Computed properties of Co3Pd2 (P4/mmm)

This crystal was modelled from Co3Ni2 (P4/mmm; itself a constructed crystal) by replacing Ni by Pd.

Our DFT code relaxed the cell in r2SCAN, with our DFT code's soft PAW datasets, plane waves to 500 eV, Gaussian smearing of 0.1 eV. That geometry also served for PBEsol+SOC (VASP). A copy was also relaxed with PBEsol (our DFT code) and the machine-learned potential MACE-MPA-0.

Computing times, on virtual CPUs of a shared AMD EPYC server
Method | k-points | One run
r2SCAN (our DFT code) | 13×13×2 | 2.9 min on 1 CPU
PBEsol (our DFT code) | 13×13×2 | 59 s on 2 CPUs
PBEsol+SOC (VASP) | 13×13×2 | not given
r2SCAN+rVV10 (our DFT code) | 13×13×2 | 69 s on 2 CPUs
MACE-MPA-0 | n/a | under 1 s on 1 CPU
PBEsol+DMFT (w2dynamics) | 14×14×2 | not given
One run is the wall time to compute the 10-atom cell from scratch, at fixed geometry with those k-points, plus any analysis of its bands, orbitals and charges, which differs between methods. DMFT's k-points and times are for primitive cells, which can have fewer atoms, and one run covers its bands and all the iterations of its loop.

r2SCAN tends to overstate a metal's moments. The density of states is a broadened average over interpolated bands, and can be 20% or more from the value at the Fermi level itself. The spins were started parallel, and another order may lie lower.

Property | r2SCAN | PBEsol | PBEsol+SOC | MACE-MPA-0
Formation energy (eV/atom) | 0.029 | 0.082 | n/a | 0.067
Spin moment per atom (μB) | 1.31 | 1.22 | 1.23 | n/a
Volume per atom (Å³) | 12.67 | 12.26 | n/a | 12.94
Bulk modulus (GPa) | 196 | 218 | n/a | 177
Density of states at E_F (states/eV per atom) | 0.70 | 1.17 | 1.21 | n/a
Shear modulus (GPa) | 55 | 101 | n/a | 85

It has no band gap in r2SCAN, and the states at the Fermi level are mainly Co d. The hybrid HSE06 in our DFT code has no result, as it relaxes the crystal to another structure. Dynamical mean-field theory (PBEsol+DMFT in w2dynamics; U = 7.3 eV and J = 0.88 eV on Co d; U = 5.1 eV and J = 0.7 eV on Pd d) describes the paramagnet at 600 K. Such results depend on U and J. The paramagnet is a bad metal, in which d electrons of Co scatter too strongly to form quasiparticles, so it has no mass enhancement. It has unscreened d moments of up to 1.8 μB.

At 0 K, PBEsol finds no imaginary vibration at the zone centre. In r2SCAN it is unstable against its elements.

data_Co3Pd2
_symmetry_space_group_name_H-M 'P4/mmm'
_symmetry_Int_Tables_number 123
_cell_length_a 2.629
_cell_length_b 2.629
_cell_length_c 18.327
_cell_angle_alpha 90
_cell_angle_beta 90
_cell_angle_gamma 90
loop_
_atom_site_label
_atom_site_fract_x
_atom_site_fract_y
_atom_site_fract_z
Co1 0 0 0
Co2 0.5 0.5 0.5
Co3 0 0 0.2063
Co4 0 0 0.4126
Pd1 0.5 0.5 0.1032
Pd2 0.5 0.5 0.3092